Relaxed crystal structures

LiClO4 (P-43m), relaxed in HSE06:
{"group": "P-43m", "cell": {"a": 4.105}, "sites": [["Li", "1b", 0.5, 0.5, 0.5], ["Cl", "1a", 0, 0, 0], ["O", "4e", 0.2012, 0.2012, 0.2012]]}

LiClO4 (F-43m), relaxed in HSE06:
{"group": "F-43m", "cell": {"a": 7.762}, "sites": [["Li", "4c", 0.25, 0.25, 0.25], ["Cl", "4a", 0, 0, 0], ["O", "16e", 0.1061, 0.1061, 0.1061]]}

NaClO4 (P-43m), relaxed in HSE06:
{"group": "P-43m", "cell": {"a": 4.383}, "sites": [["Na", "1b", 0.5, 0.5, 0.5], ["Cl", "1a", 0, 0, 0], ["O", "4e", 0.1886, 0.1886, 0.1886]]}

CsSrCl3 (Pm-3m), relaxed in HSE06:
{"group": "Pm-3m", "cell": {"a": 5.696}, "sites": [["Cs", "1a", 0, 0, 0], ["Sr", "1b", 0.5, 0.5, 0.5], ["Cl", "3c", 0, 0.5, 0.5]]}

LiClO4 (I-4), relaxed in HSE06:
{"group": "I-4", "cell": {"a": 5.096, "c": 7.482}, "sites": [["Cl", "2a", 0, 0, 0], ["Li", "2c", 0, 0.5, 0.25], ["O", "8g", 0.1165, 0.199, 0.1097]]}

CsClO4 (P-43m), relaxed in HSE06:
{"group": "P-43m", "cell": {"a": 5.132}, "sites": [["Cs", "1b", 0.5, 0.5, 0.5], ["Cl", "1a", 0, 0, 0], ["O", "4e", 0.1616, 0.1616, 0.1616]]}
